Relaxed surfaces of ThZnPN (R-3m)

Miller indices refer to the conventional cell with roughly a = 4.0 Å, c = 31.8 Å. A slab's termination, or an adsorbate's site, needn't be the most stable one. Unless it was free, the lattice is the bulk crystal's, which may come from another functional.

A (0001) slab (2 N, 2 P, 2 Th and 2 Zn atoms), relaxed in r2SCAN:
8
Lattice="4.0083 0 0 -2.0042 3.4713 0 0 0 24.244" pbc="T T F"
Zn 0 0 8.081
P 0 2.314 8.436
Th 2.004 1.157 10.652
N 0 0 11.211
N 2.004 1.157 13.033
Th 0 0 13.592
P 0 2.314 15.808
Zn 2.004 1.157 16.163

A (0001) slab (4 N, 4 P, 4 Th and 4 Zn atoms), relaxed in r2SCAN with the first 10 atoms held:
16
Lattice="4.0083 0 0 -2.0042 3.4713 0 0 0 34.7199" pbc="T T F"
N 0 0 11.219
N 2.004 1.157 13.025
Th 0 0 13.593
P 0 2.314 15.748
Zn 2.004 1.157 16.434
Zn 0 2.314 18.286
P 2.004 1.157 18.972
Th 0 0 21.127
N 0 2.314 21.695
N 0 0 23.501
Zn 0 0 8.082
P 0 2.314 8.436
Th 2.004 1.157 10.654
Th 0 2.314 24.066
P 2.004 1.157 26.284
Zn 0 0 26.638
